Relaxed point defects in Sc2C3N6 (R-3c)

Each is one defect in a periodic cell, named by the atoms that it adds and removes. Nearby atoms may have rearranged, and its site needn't be the most stable one. Unless it was free, the lattice is the bulk crystal's, which may come from another functional.

One interstitial Sc atom (C18N36Sc13), relaxed in r2SCAN with the lattice free:
67
Lattice="0.0112 -10.2378 0.0234 -8.9053 5.1286 0.0446 17.8687 -6.8223 -9.7294" pbc="T T T"
Sc 14.908 -8.549 -9.686
Sc 11.91 -3.408 -9.687
N 10.11 -9.915 -8.505
N 7.191 -8.897 -8.464
N 9.525 -6.847 -8.501
N 15.492 -6.818 -8.452
N 13.121 -4.769 -8.522
N 10.142 -3.76 -8.493
N 12.521 -11.945 -8.442
N 13.134 -8.874 -8.39
N 7.187 -4.793 -8.378
C 12.815 -11.806 -7.268
C 10.099 -10.207 -7.323
C 6.934 -8.674 -7.297
C 9.809 -6.684 -7.33
C 13.072 -5.08 -7.348
C 9.893 -3.549 -7.318
C 13.02 -8.678 -7.201
C 7.076 -4.945 -7.182
C 6.781 -1.687 -7.213
N 10.128 -10.499 -6.136
N 6.654 -8.48 -6.122
N 10.075 -6.485 -6.149
N 9.618 -3.373 -6.146
N 4.164 -0.266 -6.12
N 6.97 -11.912 -5.965
N 4.182 -6.492 -6.048
N 6.983 -5.08 -5.955
N 3.998 -3.379 -5.937
Sc 8.985 -11.946 -4.889
Sc 5.991 -6.829 -4.895
Sc 2.959 -1.64 -4.95
Sc 5.963 -10.159 -4.841
Sc 2.983 -5.091 -4.816
Sc 0.069 0.124 -4.747
Sc 6.115 -3.368 -4.559
N -0.706 -8.443 -3.692
N -1.111 -5.345 -3.677
N 4.923 -5.168 -3.691
N 2.359 -3.355 -3.657
N 4.891 -1.542 -3.727
N 5.311 -8.487 -3.599
N 1.889 -6.469 -3.596
N -1.128 -1.317 -3.57
N 1.901 -0.254 -3.63
C -1.531 -8.321 -2.639
C -0.869 -5.206 -2.49
C 2.036 -3.228 -2.486
C 2.126 -10.338 -2.415
C -4.078 -6.888 -2.446
C 1.878 -6.811 -2.423
C -3.883 -3.252 -2.371
C -1.146 -1.671 -2.403
C -3.823 -0.039 -2.419
N -1.285 -8.108 -1.376
N -4.201 -7.12 -1.266
N 1.836 -7.145 -1.255
N -0.605 -5.102 -1.305
N 1.748 -3.063 -1.313
N -6.541 -5.096 -1.183
N -4.15 -3.111 -1.191
N -1.211 -2.029 -1.235
N -3.666 -0.076 -1.22
Sc -0.065 -6.908 -0.122
Sc -0.001 -3.443 -0.07
Sc -2.932 1.715 -0.121
Sc -5.948 -3.403 0.018
